Relaxed structures: Fm-3m K2Se(111) on P-3m1 La2O3(0001)

4 cells of K2Se(111) on 7 of La2O3(0001), with [01-1] along [5-4-10]; the film is strained by −3.9% and −3.9% in the plane and +3.6% along its normal. The learned potential PET-MAD placed the film on the substrate, for up to three pairs of terminations. DFT then relaxed up to 6 Å on each side of the interface, with the rest of the substrate held and the rest of the film rigid, and the same atoms of each slab alone.

The strained slab of Fm-3m K2Se(111) alone (40 K and 20 Se atoms), relaxed in r2SCAN+rVV10:
60
Lattice="-1.9621 10.1951 0 -7.8482 -6.7967 0 0 0 34.56" pbc="T T F"
K -7.858 -4.535 6.943
K -3.937 -1.139 6.939
K -8.84 0.567 6.939
K -4.911 3.96 6.939
Se -4.911 -3.974 8.152
Se -0.994 -0.572 8.153
Se -5.894 1.127 8.153
Se -1.968 4.529 8.153
K -6.868 -1.705 9.375
K -2.952 1.699 9.375
K -7.857 3.388 9.374
K -3.931 6.791 9.37
K -4.906 -3.977 11.526
K -0.982 -0.578 11.526
K -5.887 1.121 11.529
K -1.964 4.52 11.525
Se -6.869 -1.712 12.711
Se -2.945 1.686 12.711
Se -7.85 3.385 12.711
Se -3.926 6.784 12.711
K -7.85 -4.545 13.909
K -3.926 -1.147 13.909
K -8.831 0.553 13.909
K -4.907 3.951 13.909
K -6.869 -1.712 16.085
K -2.945 1.687 16.085
K -7.85 3.386 16.085
K -3.926 6.784 16.085
Se -7.85 -4.544 17.28
Se -3.926 -1.146 17.28
Se -8.831 0.554 17.28
Se -4.907 3.952 17.28
K -4.907 -3.979 18.478
K -0.983 -0.58 18.478
K -5.888 1.119 18.478
K -1.964 4.517 18.478
K -7.85 -4.544 20.654
K -3.926 -1.145 20.654
K -8.831 0.554 20.654
K -4.907 3.952 20.654
Se -4.907 -3.978 21.849
Se -0.983 -0.579 21.849
Se -5.888 1.12 21.849
Se -1.964 4.518 21.849
K -6.869 -1.713 23.047
K -2.945 1.685 23.047
K -7.85 3.384 23.047
K -3.926 6.783 23.047
K -4.911 -3.971 25.193
K -0.987 -0.572 25.193
K -5.892 1.127 25.193
K -1.968 4.525 25.193
Se -6.875 -1.704 26.416
Se -2.95 1.694 26.416
Se -7.856 3.393 26.416
Se -3.932 6.792 26.416
K -7.856 -4.54 27.621
K -3.932 -1.142 27.621
K -8.838 0.557 27.621
K -4.913 3.955 27.621
